Relaxed structures from a DFT study of Si substituting for Al at the coincidence interface of Al-terminated θ-CuAl2(001) with O-terminated α-quartz SiO2(0001)

They can include metastable forms and reference structures, such as a clean host or a free molecule. Learned potentials proposed many of the starting structures, and made any amorphous part.

A periodic cell (Al59Cu30O60Si26), relaxed in r2SCAN with the first 33 atoms held:
175
Lattice="6.0007 6.0007 0 -12.0015 6.0007 0 0.1169 0.6609 22.6178" pbc="T T T"
Al 0.619 3.66 0.053
Al -5.55 5.508 0.087
Al 3.239 3.536 0.199
Al -7.924 4.222 0.271
Cu -5.971 8.107 0.367
Cu 0.267 1.267 0.821
Al 4.254 6.035 0.824
Al -0.19 6.169 0.822
Cu -5.81 2.96 0.87
Al -7.875 6.956 1.012
Cu -3.74 4.125 1.244
Al -4.161 9.247 1.242
Si 0.973 8.276 19.82
Si -8.948 5.575 20.029
Si -3.844 6.82 20.084
Si -0.735 3.488 20.204
Si -7.188 10.127 20.227
O -0.461 8.734 20.315
O -10.153 6.341 20.795
O -2.442 6.659 20.939
O -5.091 6.608 21.023
O 2.003 7.923 21.016
O -8.457 9.69 21.11
O -2.273 10.514 21.092
O 0.512 3.317 21.195
O -2.027 3.926 21.155
Al -1.923 8.589 21.187
O -5.868 10.186 21.176
Cu -9.641 8.009 22.038
Al -5.25 11.638 22.083
Al -3.192 2.905 22.272
Al -2.028 5.475 22.258
Cu 2.129 6.307 22.436
Cu -2.001 7.804 1.075
Cu -9.871 5.685 1.44
Cu -1.163 3.518 1.729
Cu -4.176 6.734 1.749
Cu 1.936 7.007 1.798
Cu -7.131 9.656 1.944
Al -2.213 5.608 2.865
Al 0.835 4.694 2.952
Al -5.192 4.753 3.096
Al -6.105 7.643 3.105
Al -0.2 7.666 3.115
Al -0.279 1.539 3.155
Al -9.22 8.778 3.2
Al -3.235 2.796 3.254
Al 3.822 5.553 3.329
Al -8.041 5.683 3.289
Al -2.979 8.526 3.336
Al -5.012 10.444 3.409
Cu -10.162 6.637 4.144
Cu -1.128 3.637 4.218
Cu 1.828 6.646 4.228
Cu -7.053 3.663 4.264
Cu -4.111 6.643 4.349
Cu -7.102 9.593 4.418
Al -2.086 1.555 5.443
Al -0.177 5.641 5.389
Al 0.909 2.617 5.451
Al -5.013 2.689 5.497
Al -3.131 4.653 5.462
Al -6.088 5.7 5.519
Al -8.102 7.572 5.481
Al -3.131 10.537 5.533
Al 2.816 4.493 5.575
Al -2.01 7.548 5.586
Al -5.072 8.652 5.616
Al -6.18 11.676 5.561
Cu -1.162 3.576 6.61
Cu 1.908 6.542 6.624
Cu -10.113 6.574 6.649
Cu -1.026 9.638 6.639
Cu -4.059 6.68 6.824
Cu -7.128 9.599 6.868
Al -7.851 5.799 7.647
Al 0.847 4.447 7.687
Al -0.071 7.464 7.771
Al -3.087 2.413 7.895
Al -4.844 4.603 7.877
Al -2.059 5.634 7.888
Al 3.958 5.676 7.927
Al -5.032 10.495 7.887
Al -0.032 1.595 7.979
Al -9.166 8.567 7.984
Al -2.924 8.643 7.996
Al -5.978 7.715 8.139
Cu -1.266 3.578 9.035
Cu -0.696 9.522 8.965
Cu 1.793 6.273 9.053
Cu -9.979 6.353 9.074
Cu -3.931 6.783 9.444
Cu -7.157 9.74 9.412
Al -8.494 4.642 10.025
Al -7.934 7.264 10.082
Si 0.698 8.017 10.188
Al -5.898 5.421 10.348
Al 0.717 4.202 10.355
Al -1.862 7.974 10.527
Al -5.546 11.197 10.589
Al -2.838 2.54 10.662
Al -1.828 5.234 10.82
Al 3.311 5.532 10.79
Al -5.549 8.261 10.838
Al 1.572 1.881 10.938
O -2.417 9.542 11.532
O 3.983 7.177 11.644
O -2.944 4.055 11.745
O -4.903 9.819 11.689
O -0.251 5.02 11.781
O -11.511 6.638 11.814
O -8.804 7.626 11.753
O -5.596 4.608 11.872
O 2.272 5.379 12.205
O -6.277 7.722 12.365
Si -4.281 4.346 12.708
Si -3.589 9.655 12.666
Si -0.818 0.964 12.759
Si 0.86 5.437 12.935
Si -7.739 7.902 12.976
O -3.922 5.715 13.455
O -3.494 8.305 13.508
O -8.054 9.378 13.543
O -0.632 2.285 13.631
O 0.378 6.832 13.614
O -3.557 10.942 13.607
O 5.064 5.692 13.732
O -4.345 3.123 13.762
O 0.952 4.304 14.088
O -7.976 6.898 14.211
Si -3.787 6.987 14.389
Si 0.975 7.949 14.634
Si -7.43 10.413 14.598
Si -0.086 3.297 14.778
Si -8.817 5.694 14.84
O -1.336 4.178 15.27
O -2.518 6.652 15.319
O -5.093 7.255 15.286
O -6.24 9.653 15.413
O -7.832 4.642 15.535
O 2.081 7.198 15.541
O -0.171 8.589 15.58
O 3.489 4.922 15.657
O -9.931 6.249 15.865
O 0.653 2.486 15.954
Si -2.034 5.345 16.138
Si -5.752 8.352 16.263
Si 2.68 6.033 16.493
Si -0.943 9.689 16.475
O -3.296 4.569 16.785
Si -10.584 7.367 16.843
O -6.951 7.562 17.01
O 1.509 5.194 17.244
O -0.993 6.005 17.162
O -5.884 4.609 17.282
O -4.624 8.853 17.311
O 3.684 6.788 17.498
O -1.974 8.966 17.506
O -11.694 6.659 17.777
O -9.414 8.037 17.755
Si -4.409 4.656 17.944
Si 0.251 5.704 18.132
Si -3.387 9.24 18.241
Si -7.891 7.837 18.305
Si 4.895 6.803 18.56
O -4.069 6.061 18.687
O -3.497 10.761 18.735
O 0.795 7.021 18.836
O -4.274 3.453 18.985
O -7.174 9.127 18.955
O -0.334 4.653 19.181
O -1.142 2.188 19.369
O -7.893 6.65 19.414
O 4.677 5.622 19.618
O -3.423 8.391 19.671

A periodic cell (Al59Cu30O60Si26), relaxed in r2SCAN with the first 33 atoms held:
175
Lattice="6.0007 6.0007 0 -12.0015 6.0007 0 0.1169 0.6609 22.6178" pbc="T T T"
Al 0.619 3.66 0.053
Al -5.55 5.508 0.087
Al 3.239 3.536 0.199
Al -7.924 4.222 0.271
Cu -5.971 8.107 0.367
Cu 0.267 1.267 0.821
Al 4.254 6.035 0.824
Al -0.19 6.169 0.822
Cu -5.81 2.96 0.87
Al -7.875 6.956 1.012
Cu -3.74 4.125 1.244
Al -4.161 9.247 1.242
Si 0.973 8.276 19.82
Si -8.948 5.575 20.029
Si -3.844 6.82 20.084
Si -0.735 3.488 20.204
Si -7.188 10.127 20.227
O -0.461 8.734 20.315
O -10.153 6.341 20.795
O -2.442 6.659 20.939
O -5.091 6.608 21.023
O 2.003 7.923 21.016
O -8.457 9.69 21.11
O -2.273 10.514 21.092
O 0.512 3.317 21.195
O -2.027 3.926 21.155
Al -1.923 8.589 21.187
O -5.868 10.186 21.176
Cu -9.641 8.009 22.038
Al -5.25 11.638 22.083
Al -3.192 2.905 22.272
Al -2.028 5.475 22.258
Cu 2.129 6.307 22.436
Cu -2.007 7.806 1.083
Cu -9.867 5.678 1.405
Cu -1.132 3.591 1.756
Cu -4.202 6.748 1.768
Cu 1.933 7.027 1.812
Cu -7.159 9.68 1.964
Al -2.226 5.649 2.861
Al 0.853 4.787 2.981
Al -5.189 4.769 3.103
Al -6.134 7.681 3.123
Al -0.203 7.716 3.108
Al -0.269 1.627 3.17
Al 2.754 2.836 3.225
Al -3.181 2.837 3.254
Al 3.782 5.609 3.341
Al -8.086 5.744 3.297
Al -2.99 8.556 3.337
Al -5.038 10.497 3.389
Cu -7.083 3.726 4.23
Cu -10.188 6.699 4.18
Cu -1.092 3.741 4.258
Cu 1.827 6.734 4.285
Cu -4.138 6.677 4.359
Cu -7.144 9.661 4.442
Al -2.078 1.681 5.475
Al 0.923 2.692 5.509
Al -5.052 2.796 5.463
Al -3.105 4.702 5.489
Al -0.13 5.73 5.48
Al -6.16 5.779 5.506
Al -3.2 10.618 5.512
Al -6.204 11.742 5.549
Al -2.058 7.58 5.592
Al -8.158 7.673 5.55
Al -5.119 8.703 5.627
Al 2.776 4.625 5.684
Cu -1.117 9.701 6.582
Cu -1.048 3.689 6.663
Cu -10.175 6.671 6.706
Cu 1.932 6.744 6.729
Cu -4.122 6.703 6.813
Cu -7.178 9.713 6.895
Al -7.96 5.823 7.67
Al -0.164 7.588 7.737
Al -3.136 2.854 7.766
Si -0.097 1.605 7.921
Al -5.048 4.679 7.87
Al -3.131 8.693 7.941
Al -5.09 10.546 7.893
Al 0.895 4.831 7.995
Al -2.129 5.654 7.961
Al 3.992 5.881 7.97
Al -6.09 7.759 8.093
Al -9.261 8.731 8.062
Cu -1.014 9.587 8.876
Cu -1.073 3.604 9.035
Cu -10.102 6.439 9.095
Cu 2.011 6.993 9.194
Cu -4.104 6.746 9.408
Cu -7.232 9.763 9.428
Al -8.667 4.697 10.058
Al -8.013 7.308 10.08
Al -6.03 5.371 10.283
Al 0.488 8.498 10.338
Al -2.144 7.94 10.422
Al -2.497 2.43 10.576
Al 0.746 4.087 10.59
Al -5.588 11.107 10.611
Al 3.362 5.578 10.684
Al -1.826 5.25 10.759
Al -5.609 8.155 10.878
Al -10.486 7.769 11.047
O -2.532 9.563 11.532
O -5.423 3.97 11.551
O -2.848 3.948 11.7
O -5.009 9.741 11.744
O 2.049 5.158 11.843
O 3.994 7.065 11.802
O -8.839 7.586 11.803
O -0.381 5.004 11.864
O -11.508 6.478 11.903
O -6.32 7.665 12.446
Si -4.197 4.182 12.61
Si -3.675 9.583 12.69
Si -0.769 0.866 12.872
Si 0.819 5.439 12.876
Si -7.788 7.869 13.023
O -4.28 5.677 13.184
O 0.543 6.916 13.466
O -3.532 8.189 13.468
O -0.481 2.24 13.631
O -8.094 9.363 13.579
O -3.62 10.834 13.684
O -4.2 3.133 13.833
O 5.056 5.663 13.914
O 0.968 4.393 14.1
Si -3.852 6.814 14.248
O -8.069 6.869 14.256
Si 1.085 7.92 14.631
Si -7.422 10.318 14.684
Si 0.06 3.244 14.784
Si -8.815 5.594 14.868
O -2.508 6.28 14.974
O -5.006 7.107 15.33
O -1.222 3.961 15.427
O -7.728 4.561 15.437
O -6.211 9.499 15.39
O 2.154 7.078 15.485
O -0.085 8.515 15.577
O 0.927 2.421 15.848
O 3.527 4.782 15.8
O -9.867 6.072 15.991
Si -2.007 5.207 16.083
Si -5.685 8.236 16.271
Si -0.884 9.636 16.445
Si 2.693 5.955 16.529
O -3.283 4.522 16.784
Si -10.497 7.294 16.855
O -1.032 6.018 17.078
O -6.872 7.474 17.059
O 1.461 5.183 17.246
O -5.853 4.57 17.263
O -4.57 8.814 17.287
O 3.661 6.77 17.52
O -1.947 8.947 17.467
O -11.708 6.702 17.738
O -9.349 7.971 17.781
Si -4.389 4.641 17.948
Si 0.189 5.722 18.106
Si -3.35 9.23 18.227
Si -7.827 7.797 18.335
Si 4.897 6.807 18.555
O -4.061 6.052 18.683
O -3.467 10.753 18.721
O 0.743 7.04 18.805
O -4.257 3.445 18.992
O -7.144 9.113 18.96
O -0.395 4.665 19.154
O -1.139 2.187 19.369
O -7.852 6.628 19.456
O 4.699 5.615 19.6
O -3.406 8.384 19.655

A periodic cell (Al59Cu30O60Si26), relaxed in r2SCAN with the first 33 atoms held:
175
Lattice="6.0007 6.0007 0 -12.0015 6.0007 0 0.1169 0.6609 22.6178" pbc="T T T"
Al 0.619 3.66 0.053
Al -5.55 5.508 0.087
Al 3.239 3.536 0.199
Al -7.924 4.222 0.271
Cu -5.971 8.107 0.367
Cu 0.267 1.267 0.821
Al 4.254 6.035 0.824
Al -0.19 6.169 0.822
Cu -5.81 2.96 0.87
Al -7.875 6.956 1.012
Cu -3.74 4.125 1.244
Al -4.161 9.247 1.242
Si 0.973 8.276 19.82
Si -8.948 5.575 20.029
Si -3.844 6.82 20.084
Si -0.735 3.488 20.204
Si -7.188 10.127 20.227
O -0.461 8.734 20.315
O -10.153 6.341 20.795
O -2.442 6.659 20.939
O -5.091 6.608 21.023
O 2.003 7.923 21.016
O -8.457 9.69 21.11
O -2.273 10.514 21.092
O 0.512 3.317 21.195
O -2.027 3.926 21.155
Al -1.923 8.589 21.187
O -5.868 10.186 21.176
Cu -9.641 8.009 22.038
Al -5.25 11.638 22.083
Al -3.192 2.905 22.272
Al -2.028 5.475 22.258
Cu 2.129 6.307 22.436
Cu -2.004 7.81 1.093
Cu -9.869 5.684 1.41
Cu -1.146 3.601 1.749
Cu -4.203 6.75 1.763
Cu 1.93 7.027 1.816
Cu -7.156 9.696 1.954
Al -2.234 5.66 2.862
Al 0.846 4.79 2.988
Al -5.192 4.766 3.093
Al -6.137 7.691 3.108
Al -0.21 7.712 3.117
Al -0.287 1.635 3.156
Al 2.749 2.847 3.199
Al -3.2 2.837 3.264
Al 3.788 5.635 3.341
Al -8.075 5.735 3.284
Al -3.004 8.571 3.338
Al -5.06 10.511 3.367
Cu -10.191 6.702 4.131
Cu -7.087 3.727 4.232
Cu -1.113 3.742 4.243
Cu -4.143 6.682 4.344
Cu 1.824 6.737 4.292
Cu -7.152 9.677 4.422
Al -2.079 1.675 5.497
Al 0.915 2.704 5.464
Al -5.063 2.785 5.469
Al -3.13 4.709 5.482
Al -0.155 5.743 5.456
Al -6.162 5.78 5.479
Al -8.153 7.665 5.494
Al -3.213 10.599 5.469
Al -6.217 11.767 5.541
Al 2.756 4.633 5.638
Al -2.071 7.581 5.589
Al -5.122 8.712 5.57
Cu -1.083 3.721 6.634
Cu -1.126 9.691 6.588
Cu -10.149 6.657 6.653
Cu 1.898 6.723 6.74
Cu -4.141 6.709 6.798
Cu -7.199 9.703 6.862
Al -7.963 5.788 7.587
Al -3.116 2.792 7.786
Al -5.02 4.64 7.812
Al -0.181 7.591 7.752
Al -5.122 10.603 7.849
Al -9.313 8.735 7.949
Al -3.132 8.717 7.943
Al -0.062 1.684 7.982
Al 0.866 4.778 7.959
Al -2.167 5.708 7.968
Al 3.925 5.809 7.995
Al -6 7.828 8.013
Cu -0.996 9.616 8.898
Cu -1.178 3.71 9.004
Cu -10.028 6.415 9.084
Cu 1.977 6.937 9.214
Cu -4.14 6.811 9.39
Cu -7.27 9.736 9.409
Si -7.85 7.262 9.642
Al -8.603 4.769 10.108
Al -5.91 5.341 10.266
Al 0.495 8.462 10.35
Al -2.147 7.947 10.418
Al 0.669 3.851 10.472
Al -2.457 2.447 10.57
Al -5.588 11.047 10.584
Al -1.724 5.278 10.828
Al 3.299 5.556 10.75
Al -5.753 8.127 10.906
Al -10.322 7.644 11.13
O -5.354 3.96 11.522
O -2.543 9.601 11.533
O -2.777 3.959 11.741
O 4.054 7.103 11.73
O -5.044 9.676 11.745
O -0.195 4.933 11.795
O -11.529 6.395 11.835
O 2.312 5.244 12.161
O -9.065 7.364 12.252
O -6.388 7.538 12.435
Si -4.152 4.144 12.628
Si -3.698 9.559 12.688
Si -0.754 0.811 12.83
Si 0.922 5.375 12.921
O -4.277 5.621 13.23
Si -7.809 7.707 13.155
O -3.524 8.133 13.403
O 0.48 6.826 13.517
O -0.427 2.159 13.619
O -8.03 9.218 13.708
O -3.629 10.784 13.71
O -4.212 3.043 13.796
O 5.037 5.593 13.847
O 0.96 4.322 14.147
Si -3.834 6.794 14.248
O -7.861 6.689 14.421
Si 1.071 7.849 14.634
Si -7.381 10.278 14.704
Si 0.032 3.18 14.79
Si -8.816 5.508 14.92
O -2.486 6.276 14.976
O -4.971 7.124 15.331
O -1.29 3.898 15.357
O -6.135 9.54 15.448
O 2.162 7.032 15.488
O -1.868 10.377 15.549
O -0.062 8.476 15.605
O 3.578 4.771 15.82
O 0.84 2.394 15.926
O -9.904 6.065 15.972
Si -1.991 5.171 16.057
Si -5.635 8.243 16.291
Si 2.734 5.935 16.538
Si -0.876 9.557 16.502
O -3.269 4.527 16.793
Si -10.499 7.269 16.875
O -0.962 5.946 17.025
O -6.811 7.475 17.092
O -5.847 4.56 17.245
O 1.531 5.162 17.304
O -4.494 8.786 17.298
O 3.708 6.78 17.503
O -1.861 8.856 17.596
O -11.66 6.661 17.817
O -9.317 7.953 17.752
Si -4.386 4.643 17.943
Si 0.225 5.703 18.105
Si -7.805 7.794 18.333
Si -3.298 9.207 18.257
Si 4.915 6.801 18.57
O -4.061 6.057 18.682
O -3.423 10.744 18.712
O 0.736 7.047 18.797
O -4.261 3.453 18.998
O -7.141 9.122 18.96
O -0.388 4.674 19.168
O -1.136 2.188 19.372
O -7.853 6.64 19.473
O 4.675 5.623 19.626
O -3.415 8.395 19.7

A slab (Al59Cu30O60Si26, net moment 1.7 μB), relaxed in r2SCAN with the first 33 atoms held:
175
Lattice="6.0007 6.0007 0 -12.0015 6.0007 0 0 0 34.44" pbc="T T F"
Si 0.973 8.276 14.96
Si -8.948 5.575 15.169
Si -3.844 6.82 15.224
Si -0.735 3.488 15.343
Si -7.188 10.127 15.366
O -0.461 8.734 15.455
O -10.153 6.341 15.935
O -2.442 6.659 16.078
O 3.544 3.689 16.25
O -8.274 4.513 16.232
O -5.091 6.608 16.162
O 2.003 7.923 16.155
O 0.512 3.317 16.334
O -2.027 3.926 16.295
Al -1.923 8.589 16.326
O -5.868 10.186 16.315
Al -11.251 5.637 17.222
Cu -9.641 8.009 17.177
Al -3.192 2.905 17.411
Al -2.028 5.475 17.397
Cu 2.129 6.307 17.576
Al 0.736 4.32 17.81
Al -5.433 6.169 17.845
Al 3.356 4.197 17.956
Al -7.807 4.883 18.028
Cu -5.854 8.768 18.124
Cu 0.384 1.928 18.578
Cu -5.693 3.621 18.627
Al 4.371 6.695 18.581
Al -0.073 6.829 18.58
Al -7.758 7.617 18.769
Cu -3.624 4.786 19.001
Al -4.044 9.908 18.999
O -8.611 7.806 6.535
O -3.509 9.715 6.498
O -0.247 0.689 6.579
O -3.261 3.977 6.57
O 1.553 5.705 6.68
O -10.895 6.523 7.419
O -6.27 7.832 7.603
O -2.165 4.128 7.747
O 2.673 5.834 7.832
Si -4.078 9.254 7.904
Si -7.912 7.772 7.985
Si -3.746 4.033 8.112
O -5.754 9.099 8.084
Si -0.336 0.581 8.189
Si 1.143 5.423 8.219
O -3.46 7.806 8.328
O -4.452 5.332 8.737
O -4.342 2.749 8.84
O 0.854 3.965 8.791
O -8.24 6.425 8.814
O 5.206 5.304 8.992
O -8.242 9.004 8.991
O -0.689 1.848 9.103
O 0.29 6.516 9.056
O -3.821 10.296 9.143
Si -3.896 6.705 9.399
Si -0.031 3.114 9.838
Si -7.514 10.154 9.838
Si -8.954 5.439 9.856
Si 0.897 7.783 9.875
O -2.596 6.332 10.291
O -1.213 4.041 10.405
O -5.058 7.265 10.375
O -0.261 8.589 10.649
O -7.796 4.749 10.749
O 3.325 4.902 10.688
O -9.933 6.253 10.875
O 1.95 7.189 10.943
O -6.463 9.518 10.899
O 0.88 2.592 11.073
Si -1.939 5.21 11.225
Si -5.688 8.237 11.476
Si -6.908 3.726 11.587
Si 2.693 5.968 11.695
Si -10.466 7.373 11.903
O -3.105 4.444 12.047
O -0.884 5.974 12.181
O -5.739 4.554 12.346
O -6.723 7.331 12.34
O -4.511 8.784 12.451
O 1.607 5.118 12.57
O 3.806 6.694 12.606
O -1.878 9.014 12.701
O -9.252 7.947 12.829
O 0.416 0.74 12.905
Si -4.313 4.619 13.085
Si 0.268 5.69 13.271
Si -3.317 9.239 13.383
Si -7.78 7.762 13.475
Si -1.005 0.797 13.673
O -4.026 6.045 13.836
O -9.486 4.76 13.883
O 0.762 7.033 13.978
O -7.145 9.104 14.12
O -4.252 3.468 14.193
O -0.4 4.701 14.351
O -1.114 2.177 14.515
O -7.861 6.65 14.663
O 4.766 5.63 14.765
O -3.392 8.396 14.838
Cu -1.888 8.472 18.868
Cu -9.753 6.348 19.191
Cu -1.039 4.275 19.514
Cu -4.09 7.396 19.544
Cu 2.038 7.691 19.587
Cu -7.025 10.357 19.695
Al -2.114 6.323 20.64
Al 0.943 5.436 20.762
Al -0.187 2.293 20.894
Al 2.869 3.504 20.916
Al -5.125 5.41 20.864
Al -6.026 8.332 20.851
Al -0.107 8.396 20.881
Al -3.115 3.506 21.033
Al 3.903 6.308 21.071
Al -7.952 6.359 21.058
Al -2.886 9.221 21.113
Al -4.902 11.164 21.139
Cu -10.076 7.373 21.886
Cu -1.028 4.393 22.006
Cu 1.915 7.4 22.041
Cu -6.996 4.365 22.102
Cu -4.046 7.32 22.099
Cu -7.019 10.323 22.113
Al -1.999 2.314 23.243
Al 1.016 3.387 23.177
Al -3.064 5.326 23.239
Al -0.076 6.395 23.22
Al -8.033 8.302 23.22
Al -0.089 0.413 23.254
Al -4.99 3.43 23.301
Al -9.069 5.292 23.307
Al 2.875 5.287 23.314
Al -6.085 6.41 23.3
Al -4.987 9.368 23.315
Al -1.961 8.284 23.388
Cu -1.011 4.35 24.418
Cu -10.048 7.351 24.412
Cu -7.025 4.358 24.542
Cu -4.041 7.353 24.516
Cu 1.964 7.359 24.459
Cu -7.038 10.341 24.489
Al -0.071 2.289 25.587
Al -3.05 3.404 25.598
Al 2.895 3.397 25.623
Al 1.013 5.322 25.625
Al -7.997 6.424 25.638
Al -1.956 6.39 25.607
Al 4.008 6.405 25.634
Al -4.976 11.307 25.63
Al -5 5.335 25.679
Al -6.108 8.32 25.685
Al -0.071 8.293 25.693
Al -3.071 9.406 25.721
Cu -1.028 4.32 26.881
Cu -10.045 7.354 26.893
Cu -7.056 10.371 26.928
Cu -6.976 4.321 27.03
Cu -4.069 7.359 26.981
Cu 1.965 7.409 26.956
Si -4.777 3.566 27.655
Al -1.866 2.214 27.828
Al -0.044 0.365 27.911
Al 1.047 3.433 27.855
Al -9.081 5.308 27.912
Al -3.041 5.309 27.855
Al 2.857 5.306 27.88
Al -0.063 6.323 27.928
Al -6.237 6.543 27.873
Al -1.92 8.161 27.888
Al -8.074 8.371 27.932
Al -4.95 9.497 27.896

A slab (Al59Cu30O60Si26, net moment 1.7 μB), relaxed in r2SCAN with the first 33 atoms held:
175
Lattice="6.0007 6.0007 0 -12.0015 6.0007 0 0 0 34.44" pbc="T T F"
Si 0.973 8.276 14.96
Si -8.948 5.575 15.169
Si -3.844 6.82 15.224
Si -0.735 3.488 15.343
Si -7.188 10.127 15.366
O -0.461 8.734 15.455
O -10.153 6.341 15.935
O -2.442 6.659 16.078
O 3.544 3.689 16.25
O -8.274 4.513 16.232
O -5.091 6.608 16.162
O 2.003 7.923 16.155
O 0.512 3.317 16.334
O -2.027 3.926 16.295
Al -1.923 8.589 16.326
O -5.868 10.186 16.315
Al -11.251 5.637 17.222
Cu -9.641 8.009 17.177
Al -3.192 2.905 17.411
Al -2.028 5.475 17.397
Cu 2.129 6.307 17.576
Al 0.736 4.32 17.81
Al -5.433 6.169 17.845
Al 3.356 4.197 17.956
Al -7.807 4.883 18.028
Cu -5.854 8.768 18.124
Cu 0.384 1.928 18.578
Cu -5.693 3.621 18.627
Al 4.371 6.695 18.581
Al -0.073 6.829 18.58
Al -7.758 7.617 18.769
Cu -3.624 4.786 19.001
Al -4.044 9.908 18.999
O -8.611 7.803 6.535
O -3.506 9.715 6.498
O -0.246 0.693 6.579
O -3.26 3.976 6.57
O 1.541 5.705 6.676
O -10.895 6.524 7.42
O -6.269 7.83 7.605
O -2.166 4.126 7.748
O 2.667 5.833 7.823
Si -4.077 9.254 7.903
Si -7.911 7.77 7.985
Si -3.748 4.032 8.112
O -5.754 9.101 8.079
Si -0.336 0.582 8.188
Si 1.138 5.423 8.217
O -3.461 7.806 8.328
O -4.453 5.331 8.737
O -4.346 2.749 8.839
O 0.853 3.965 8.791
O -8.239 6.422 8.814
O 5.201 5.304 8.987
O -8.242 9.001 8.992
O -0.69 1.847 9.105
O 0.288 6.515 9.058
O -3.822 10.296 9.143
Si -3.896 6.705 9.399
Si -0.032 3.114 9.839
Si -7.515 10.153 9.836
Si -8.954 5.438 9.856
Si 0.896 7.782 9.875
O -2.596 6.332 10.29
O -1.212 4.041 10.406
O -5.058 7.265 10.375
O -7.796 4.748 10.749
O 3.325 4.901 10.688
O -0.261 8.588 10.651
O -9.933 6.253 10.875
O 1.952 7.188 10.94
O -6.461 9.519 10.896
O 0.88 2.593 11.073
Si -1.939 5.211 11.225
Si -5.688 8.237 11.475
Si -6.908 3.725 11.588
Si 2.693 5.967 11.695
Si -10.466 7.373 11.903
O -3.106 4.444 12.046
O -0.885 5.975 12.182
O -5.74 4.554 12.347
O -6.724 7.332 12.339
O -4.512 8.785 12.451
O 1.606 5.119 12.568
O 3.805 6.693 12.606
O -1.878 9.014 12.703
O -9.252 7.947 12.83
O 0.415 0.739 12.905
Si -4.313 4.619 13.085
Si 0.267 5.69 13.271
Si -3.318 9.238 13.383
Si -7.78 7.762 13.475
Si -1.005 0.797 13.673
O -4.026 6.045 13.836
O -9.487 4.76 13.883
O 0.762 7.033 13.977
O -7.145 9.104 14.12
O -4.252 3.468 14.193
O -0.4 4.701 14.351
O -1.113 2.176 14.515
O -7.861 6.65 14.662
O 4.766 5.63 14.765
O -3.393 8.397 14.838
Cu -1.888 8.473 18.869
Cu -9.751 6.346 19.187
Cu -1.036 4.277 19.517
Cu -4.093 7.398 19.545
Cu 2.035 7.695 19.588
Cu -7.027 10.354 19.697
Al -2.117 6.32 20.637
Al 0.943 5.436 20.761
Al -0.188 2.293 20.899
Al 2.863 3.503 20.922
Al -5.121 5.41 20.868
Al -6.023 8.335 20.853
Al -0.113 8.397 20.879
Al -3.108 3.508 21.032
Al 3.901 6.305 21.072
Al -7.958 6.36 21.061
Al -2.885 9.225 21.113
Al -4.901 11.163 21.14
Cu -10.079 7.372 21.891
Cu -1.023 4.395 22.011
Cu 1.914 7.401 22.042
Cu -6.998 4.368 22.103
Cu -4.048 7.324 22.099
Cu -7.019 10.319 22.115
Al 1.011 3.383 23.188
Al -3.058 5.331 23.232
Al -0.081 6.398 23.219
Al -8.034 8.295 23.227
Al -0.094 0.413 23.256
Al -1.998 2.32 23.255
Al -4.985 3.444 23.278
Al -9.074 5.295 23.309
Al 2.88 5.277 23.316
Al -6.082 6.406 23.321
Al -4.99 9.364 23.321
Al -1.968 8.288 23.395
Cu -1.02 4.348 24.429
Cu -10.052 7.347 24.422
Cu 1.971 7.353 24.45
Cu -7.029 4.357 24.538
Cu -4.04 7.343 24.52
Cu -7.041 10.326 24.493
Al -0.08 2.294 25.607
Al -3.071 3.404 25.623
Al 2.904 3.37 25.639
Al 1.027 5.285 25.603
Al -1.983 6.356 25.62
Al 4.014 6.389 25.642
Al -0.046 8.304 25.639
Al -5.003 11.313 25.634
Al -4.984 5.296 25.692
Al -8 6.403 25.665
Al -6.086 8.291 25.703
Al -3.109 9.422 25.717
Cu -1.031 4.333 26.897
Cu 1.974 7.347 26.916
Cu -10.055 7.359 26.906
Cu -7.061 10.344 26.932
Cu -7.057 4.301 27.016
Cu -4 7.369 27.008
Si -1.799 8.101 27.65
Al -0.085 0.383 27.903
Al -1.92 2.238 27.853
Al -4.908 3.426 27.884
Al 1.031 3.428 27.872
Al -3.098 5.23 27.878
Al -9.151 5.322 27.919
Al 2.861 5.264 27.876
Al -6.144 6.439 27.917
Al -0.047 6.351 27.867
Al -8 8.28 27.91
Al -4.987 9.483 27.92
